Relaxed surfaces of Li3NbSe4 (Pna21)

Miller indices refer to the conventional cell with roughly a = 14.2 Å, b = 6.6 Å, c = 8.2 Å. A slab's termination, or an adsorbate's site, needn't be the most stable one. Unless it was free, the lattice is the bulk crystal's, which may come from another functional.

A (100) slab (12 Li, 4 Nb and 16 Se atoms), relaxed in r2SCAN:
32
Lattice="6.7113 0 0 0 8.3504 0 0 0 26.8946" pbc="T T F"
Se 5.038 8.159 7.548
Se 5.239 4.188 7.559
Li 2.766 3.748 7.734
Li 2.516 8.344 7.743
Se 1.997 6.025 8.594
Nb 4.405 6.135 8.632
Se 1.379 1.953 8.824
Li 0.154 4.276 9.792
Li 6.332 0.13 9.894
Se 5.314 6.19 10.909
Nb 2.32 1.955 11.095
Se 4.712 1.954 11.144
Se 1.612 3.989 12.132
Se 1.561 8.313 12.154
Li 4.204 4.282 12.251
Li 4.14 8.006 12.324
Li 0.849 0.107 14.643
Li 0.784 3.831 14.57
Se 4.917 4.138 14.74
Se 4.967 8.164 14.763
Se 1.356 6.129 15.751
Nb 5.676 6.13 15.799
Se 1.958 2.015 15.985
Li 2.976 4.305 17
Li 3.51 0.101 17.103
Se 4.735 6.129 18.07
Se 5.353 1.85 18.301
Nb 1.05 1.96 18.263
Li 5.872 4.169 19.152
Li 6.122 7.923 19.161
Se 1.884 0.013 19.336
Se 1.682 3.983 19.346

A (110) slab (24 Li, 8 Nb and 32 Se atoms), relaxed in r2SCAN:
64
Lattice="8.3504 0 0 0 15.8209 0 0 0 26.593" pbc="T T F"
Se 4.043 11.8 7.649
Se 7.955 11.387 7.661
Se 2.108 4.945 7.949
Li 4.4 6.191 7.97
Li 0.349 13.713 8.136
Se 5.993 4.27 8.417
Li 0.085 3.65 8.594
Nb 6.042 12.321 8.762
Se 6.399 14.764 8.827
Li 3.662 3.212 8.903
Se 8.196 7.764 9.604
Se 2.025 14.886 9.627
Se 3.842 7.964 9.653
Nb 1.88 6.582 9.784
Li 3.748 10.582 9.834
Li 8.2 10.385 10.008
Li 4.487 15.24 10.439
Li 8.016 15.553 10.599
Nb 6.163 3.431 10.679
Se 8.283 2.33 10.813
Se 5.974 11.288 10.96
Se 4.264 2.04 11.077
Se 1.872 11.294 11.495
Nb 1.955 13.703 11.724
Se 1.946 5.563 11.96
Li 4.193 6.901 11.998
Li 8.061 6.963 12.047
Se 6.146 5.162 12.368
Se 4.002 14.248 12.838
Se 8.295 14.338 12.861
Li 4.203 11.515 13.02
Li 0.147 3.838 13.088
Li 4.322 3.442 13.505
Li 0.028 11.586 13.573
Se 4.119 8.763 13.732
Se 8.178 8.853 13.755
Se 1.971 2.118 14.225
Li 3.886 0.317 14.546
Li 0.018 0.379 14.595
Se 6.121 1.717 14.633
Nb 6.13 9.398 14.869
Se 6.047 11.806 15.098
Se 0.089 5.24 15.516
Se 1.798 11.813 15.633
Se 4.108 4.95 15.78
Nb 1.988 3.849 15.914
Li 3.841 7.548 15.994
Li 0.312 7.861 16.154
Li 4.025 12.716 16.585
Nb 6.055 0.698 16.809
Li 7.924 12.519 16.759
Se 8.017 15.137 16.94
Se 6.2 8.215 16.966
Se 4.021 15.337 16.989
Li 7.837 4.068 17.69
Se 2.224 8.337 17.766
Nb 1.867 10.779 17.831
Li 4.26 3.63 17.999
Se 1.818 3.01 18.176
Li 4.524 9.388 18.457
Li 0.225 1.089 18.623
Se 6.283 2.335 18.644
Se 8.218 11.301 18.944
Se 3.78 11.714 18.932

A (010) slab (24 Li, 8 Nb and 32 Se atoms), relaxed in r2SCAN:
64
Lattice="8.3504 0 0 0 14.3269 0 0 0 31.1263" pbc="T T F"
Li 4.539 7.302 8.157
Se 2.243 6.058 8.463
Se 8.255 9.216 8.703
Se 3.831 9.616 8.767
Se 6.104 5.617 9.222
Nb 1.939 8.318 9.442
Li 0.226 5.388 9.731
Li 3.764 4.845 9.992
Li 8.03 9.499 11.204
Li 4.123 9.632 11.334
Li 0.258 14.185 11.479
Nb 6.161 5.846 11.625
Se 6.298 0.988 11.851
Se 1.922 8.331 11.869
Se 3.984 12.1 12.094
Se 8.006 11.871 12.205
Se 8.268 4.926 12.29
Se 6.104 8.138 12.38
Se 1.972 1.416 12.47
Se 4.205 4.769 12.491
Nb 6.014 13.088 12.815
Li 4.39 2.228 13.061
Li 7.979 2.492 13.097
Li 0.115 7.314 13.625
Li 4.139 7.096 14.061
Li 3.778 11.859 14.645
Li 8.252 11.93 14.777
Nb 1.927 1.25 14.874
Se 5.989 13.126 15.217
Se 1.898 6.143 15.397
Se 3.954 9.417 15.478
Se 8.269 9.443 15.469
Se 3.954 2.253 15.648
Se 8.269 2.28 15.658
Se 1.898 13.307 15.729
Se 5.989 5.963 15.909
Li 8.252 4.766 16.349
Nb 1.927 8.413 16.252
Li 3.778 4.696 16.482
Li 4.139 14.26 17.065
Li 0.115 0.15 17.501
Li 7.979 9.655 18.029
Li 4.39 9.392 18.066
Nb 6.014 5.924 18.311
Se 4.205 11.933 18.635
Se 6.104 0.974 18.746
Se 1.972 8.58 18.656
Se 8.268 12.089 18.837
Se 8.006 4.707 18.922
Se 3.984 4.937 19.032
Se 1.922 1.167 19.257
Se 6.298 8.151 19.276
Nb 6.161 13.01 19.501
Li 0.258 7.022 19.647
Li 4.123 2.469 19.793
Li 8.03 2.335 19.922
Li 3.764 12.009 21.135
Li 0.226 12.551 21.395
Nb 1.939 1.155 21.684
Se 6.104 12.78 21.905
Se 8.255 2.052 22.423
Se 3.831 2.452 22.359
Se 2.243 13.221 22.663
Li 4.539 0.139 22.969

A (210) slab (36 Li, 12 Nb and 48 Se atoms), relaxed in r2SCAN:
96
Lattice="8.3504 0 0 0 19.6323 0 0 0 29.7663" pbc="T T F"
Se 2.125 16.814 7.376
Se 2.095 3.737 7.727
Li 0.047 2.37 7.959
Se 5.943 2.929 8.047
Li 3.586 1.804 8.229
Li 4.365 4.927 8.152
Se 1.852 12.936 8.247
Li 4.123 17.192 8.838
Li 0.185 17.571 8.761
Nb 1.909 15.134 9.103
Se 8.312 0.327 9.549
Se 4.198 10.028 9.496
Se 8.124 9.907 9.614
Se 4.257 19.546 9.778
Nb 6.168 1.347 9.858
Nb 1.886 4.611 10.032
Li 3.787 12.573 10.106
Li 0.102 12.478 10.179
Se 8.201 5.783 10.254
Se 8.179 15.599 10.254
Se 3.867 5.921 10.391
Se 3.902 15.334 10.475
Nb 6.136 10.265 10.852
Li 3.782 8.339 11.33
Li 8.332 8.128 11.445
Se 1.935 2.892 11.707
Se 6.181 12.572 11.686
Se 6.167 2.386 12.033
Li 4.172 4.131 12.262
Li 8.067 4.206 12.287
Se 1.95 12.358 12.308
Li 0.154 0.845 12.352
Li 0.073 16.732 12.514
Li 4.346 0.352 12.639
Se 6.054 8.577 12.584
Li 3.845 16.651 12.629
Se 2.007 18.516 12.762
Se 6.13 17.973 12.981
Se 1.949 8.415 13.147
Li 4.303 12.795 13.416
Li 7.982 12.788 13.479
Nb 1.96 10.68 14.024
Se 4.124 5.379 14.479
Se 8.189 5.373 14.535
Li 4.27 8.268 14.626
Se 8.195 15.149 14.593
Se 4.183 15.082 14.693
Nb 6.168 16.408 14.797
Nb 1.993 19.546 14.969
Se 0.007 1.24 15.074
Li 0.095 8.054 15.141
Se 4.02 1.173 15.173
Se 4.014 10.949 15.231
Se 8.299 10.943 15.287
Nb 6.136 5.642 15.742
Li 3.807 3.534 16.287
Li 0.128 3.527 16.351
Se 6.124 7.907 16.619
Se 1.955 17.982 16.786
Se 6.183 17.439 17.004
Li 0.171 15.97 17.127
Li 8.02 19.303 17.137
Se 1.879 7.745 17.183
Li 4.248 19.222 17.253
Li 4.329 15.477 17.415
Se 6.126 3.964 17.458
Li 3.892 12.116 17.48
Li 8.348 12.191 17.504
Se 1.991 13.936 17.733
Se 2.006 3.75 18.081
Se 6.111 13.43 18.059
Li 4.157 8.194 18.321
Li 7.958 7.983 18.437
Nb 1.961 6.057 18.914
Se 8.077 0.988 19.292
Se 8.042 10.4 19.375
Se 4.004 0.723 19.512
Se 4.026 10.539 19.512
Li 4.277 3.844 19.587
Li 7.962 3.749 19.661
Nb 6.061 11.711 19.734
Nb 1.993 14.975 19.909
Se 0.082 16.408 19.988
Se 3.949 6.414 20.153
Se 4.137 15.995 20.218
Se 0.022 6.294 20.27
Nb 6.084 1.188 20.663
Li 8.298 18.762 20.928
Li 4.361 18.383 21.005
Se 6.028 3.386 21.52
Li 7.761 14.518 21.537
Li 0.19 11.395 21.615
Se 1.768 13.393 21.719
Li 4.222 13.951 21.808
Se 6.27 12.585 22.039
Se 6.3 19.141 22.39
